Relaxed structures from a DFT study of gaseous WF6(SMe2); name: (dimethyl sulfide)hexafluorotungsten

They can include metastable forms and fragments. An ion may have rearranged or come apart. Learned potentials proposed many of the starting structures.

The neutral form of WF6(SMe2) (2 C, 6 F, 6 H, 1 S and 1 W atoms, singlet), relaxed in ωB97X-D3(BJ):
16
pbc="F F F"
W -0.526 -0.28 1.716
F 0.276 1.415 1.732
F -1.686 0.223 0.332
F -1.778 0.704 2.673
F -0.981 -1.415 3.113
F 1.175 -0.737 2.308
F -0.674 -1.918 0.818
C 0.244 -1.099 -1.694
S 1.036 -0.098 -0.441
C 0.698 1.536 -1.092
H 0.72 -0.888 -2.661
H -0.831 -0.878 -1.729
H 0.397 -2.151 -1.427
H 1.129 2.266 -0.397
H -0.385 1.693 -1.177
H 1.184 1.627 -2.073

The cation of WF6(SMe2) (2 C, 6 F, 6 H, 1 S and 1 W atoms, charge +1, doublet), relaxed in ωB97X-D3(BJ):
16
pbc="F F F"
W -1.969 -0.527 -1.15
F -1.561 0.129 0.544
F -3.264 0.731 -1.334
F -0.564 -1.713 -0.89
F -0.702 0.671 -1.784
F -3.124 -1.72 -0.418
F -2.223 -1.171 -2.825
C 1.422 1.679 0.348
S 1.85 0.032 -0.123
C 1.57 -0.896 1.353
H 0.396 1.682 0.75
H 2.126 2.015 1.13
H 1.499 2.315 -0.544
H 1.771 -1.952 1.131
H 2.249 -0.523 2.139
H 0.524 -0.752 1.672

The anion of WF6(SMe2) (2 C, 6 F, 6 H, 1 S and 1 W atoms, charge -1, doublet), relaxed in ωB97X-D3(BJ):
16
pbc="F F F"
W -0.225 0.598 -2.164
F 0.008 2.453 -2.12
F -0.451 -1.261 -2.166
F 1.311 0.434 -1.014
F 0.922 0.417 -3.683
F -1.383 0.768 -0.637
F -1.75 0.758 -3.309
C -0.013 -1.736 1.204
S 0.275 -0.908 2.776
C 0.365 0.794 2.196
H 0.817 -1.554 0.508
H -0.09 -2.814 1.411
H -0.943 -1.383 0.74
H 0.544 1.43 3.076
H 1.185 0.916 1.475
H -0.573 1.089 1.707

The neutral form of WF5(SMe2) (2 C, 5 F, 6 H, 1 S and 1 W atoms, doublet), relaxed in ωB97X-D3(BJ):
15
pbc="F F F"
W -1.661 -0.675 0.228
F -1.39 -2.137 1.308
F -1.435 0.841 -0.819
F -3.518 -0.775 0.036
F -1.848 0.436 1.764
F -1.408 -1.761 -1.316
C 1.087 1.221 1.014
S 0.864 -0.463 0.438
C 1.407 -0.339 -1.267
H 2.16 1.455 1.036
H 0.545 1.917 0.36
H 0.668 1.27 2.027
H 2.488 -0.145 -1.286
H 0.854 0.458 -1.78
H 1.187 -1.303 -1.742

The cation of WF5(SMe2) (2 C, 5 F, 6 H, 1 S and 1 W atoms, charge +1, singlet), relaxed in ωB97X-D3(BJ):
15
pbc="F F F"
W -1.706 -0.686 0.228
F -1.532 -2.146 1.288
F -1.567 0.808 -0.813
F -3.5 -0.756 0.019
F -1.661 0.352 1.72
F -1.237 -1.717 -1.194
C 1.074 1.226 1.019
S 0.822 -0.447 0.415
C 1.381 -0.325 -1.288
H 2.154 1.424 0.981
H 0.524 1.95 0.404
H 0.735 1.259 2.062
H 2.453 -0.087 -1.259
H 0.823 0.452 -1.826
H 1.238 -1.307 -1.756

The anion of WF5(SMe2) (2 C, 5 F, 6 H, 1 S and 1 W atoms, charge -1, triplet), relaxed in ωB97X-D3(BJ):
15
pbc="F F F"
W -1.546 -0.772 0.222
F -1.697 0.183 1.918
F -1.271 -1.647 -1.5
F -3.498 -0.918 0.059
F -1.523 0.961 -0.706
F -1.455 -2.472 1.145
C 1.077 1.154 1.085
S 0.929 -0.492 0.38
C 1.379 -0.141 -1.323
H 2.126 1.484 1.071
H 0.427 1.838 0.523
H 0.704 1.087 2.115
H 2.434 0.164 -1.386
H 0.707 0.636 -1.713
H 1.207 -1.065 -1.888
